Relaxed crystal structures

Zr2SiSe6 (P-3m1), relaxed in r2SCAN+rVV10:
{"group": "P-3m1", "cell": {"a": 3.685, "c": 18.871}, "sites": [["Zr", "2d", "1/3", "2/3", 0.3293], ["Si", "1a", 0, 0, 0], ["Se", "2c", 0, 0, 0.2437], ["Se", "2d", "1/3", "2/3", 0.073], ["Se", "2d", "1/3", "2/3", 0.5852]]}

Zr2SiSe6 (P21/c), relaxed in r2SCAN+rVV10:
{"group": "P2_1/c", "cell": {"a": 18.876, "b": 7.615, "c": 6.499, "beta": 89.4}, "sites": [["Si", "4e", -0.0438, 0.1406, 0.0824], ["Se", "4e", 0.0769, 0.1206, 0.0602], ["Se", "4e", -0.0901, 0.3757, 0.911], ["Se", "4e", 0.2525, 0.1252, 0.4205], ["Se", "4e", 0.2528, 0.6245, 0.4213], ["Zr", "4e", 0.3361, 0.1253, 0.7528], ["Zr", "4e", 0.3359, 0.625, 0.7532], ["Se", "4e", 0.4194, 0.125, 0.0849], ["Se", "4e", 0.4192, 0.625, 0.0849]]}

Zr2SiSe6 (Pm), relaxed in r2SCAN+rVV10:
{"group": "Pm", "cell": {"a": 19.713, "b": 3.717, "c": 6.471, "beta": 92.14}, "sites": [["Si", "1a", 0.0523, 0, 0.991], ["Si", "1a", 0.9559, 0, 0.48], ["Se", "1a", 0.0621, 0, 0.6326], ["Se", "1a", 0.9461, 0, 1.1193], ["Se", "1b", 0.1149, 0.5, 1.111], ["Se", "1b", 0.8932, 0.5, 0.5862], ["Se", "1a", 0.2669, 0, -0.0361], ["Se", "1b", 0.2659, 0.5, 0.467], ["Zr", "1a", 0.3468, 0, 0.3077], ["Zr", "1b", 0.3481, 0.5, 0.8079], ["Se", "1a", 0.4287, 0, 0.6485], ["Se", "1b", 0.4281, 0.5, 0.1509], ["Se", "1a", 0.5824, 0, 1.0013], ["Se", "1b", 0.5831, 0.5, 0.499], ["Zr", "1a", 0.6645, 0, 0.3417], ["Zr", "1b", 0.663, 0.5, 0.8423], ["Se", "1a", 0.7442, 0, 0.6861], ["Se", "1b", 0.7454, 0.5, 0.183]]}

Zr2SiSe6 (P21/m), relaxed in r2SCAN+rVV10:
{"group": "P2_1/m", "cell": {"a": 10.76, "b": 3.735, "c": 11.533, "beta": 91.63}, "sites": [["Zr", "2e", 0.3796, 0.25, 0.2538], ["Zr", "2e", 0.1205, 0.75, 0.0882], ["Si", "2e", 0.7388, 0.25, 0.4155], ["Se", "2e", 0.6251, 0.25, 0.2501], ["Se", "2e", 0.3749, 0.75, 0.0911], ["Se", "2e", 0.1271, 0.25, 0.9204], ["Se", "2e", 0.127, 0.25, 0.2536], ["Se", "2e", 0.3857, 0.75, 0.4243], ["Se", "2e", 0.8706, 0.75, 0.4228]]}

Zr2SiSe6 (P-1), relaxed in r2SCAN+rVV10:
{"group": "P-1", "cell": {"a": 9.414, "b": 7.701, "c": 6.723, "alpha": 90.04, "beta": 81.96, "gamma": 78.12}, "sites": [["Zr", "2i", 0.1675, 0.0842, 0.0697], ["Zr", "2i", 0.1647, 0.5846, 0.0713], ["Si", "2i", 0.4303, 0.2671, 0.1748], ["Se", "2i", 0.3406, 0.0482, 0.3408], ["Se", "2i", 0.3437, 0.5305, 0.3395], ["Se", "2i", 0.9899, 0.3786, 0.2433], ["Se", "2i", 0.9982, 0.8765, 0.2494], ["Se", "2i", 0.3456, 0.2881, 0.8683], ["Se", "2i", 0.3194, 0.7965, 0.8262]]}

Zr2SiSe6 (P21/c), relaxed in r2SCAN+rVV10:
{"group": "P2_1/c", "cell": {"a": 37.806, "b": 7.611, "c": 6.5, "beta": 89.66}, "sites": [["Si", "4e", 0.0642, 0.1402, 0.0738], ["Si", "4e", 0.1086, 0.8597, 0.9137], ["Se", "4e", 0.1246, 0.122, 0.0564], ["Se", "4e", 0.0483, 0.8771, 0.9329], ["Se", "4e", 0.0403, 0.3722, 0.8998], ["Se", "4e", 0.1317, 0.6245, 0.0857], ["Se", "4e", 0.2127, 0.1253, 0.4193], ["Se", "4e", 0.2129, 0.6244, 0.4201], ["Zr", "4e", 0.2544, 0.1254, 0.7525], ["Zr", "4e", 0.2543, 0.6251, 0.753], ["Se", "4e", 0.296, 0.125, 0.0857], ["Se", "4e", 0.2959, 0.6251, 0.0857], ["Se", "4e", 0.3765, 0.125, 0.4179], ["Se", "4e", 0.3765, 0.625, 0.4179], ["Zr", "4e", 0.4181, 0.125, 0.7509], ["Zr", "4e", 0.4181, 0.625, 0.7509], ["Se", "4e", 0.4597, 0.125, 0.0839], ["Se", "4e", 0.4597, 0.625, 0.0839]]}
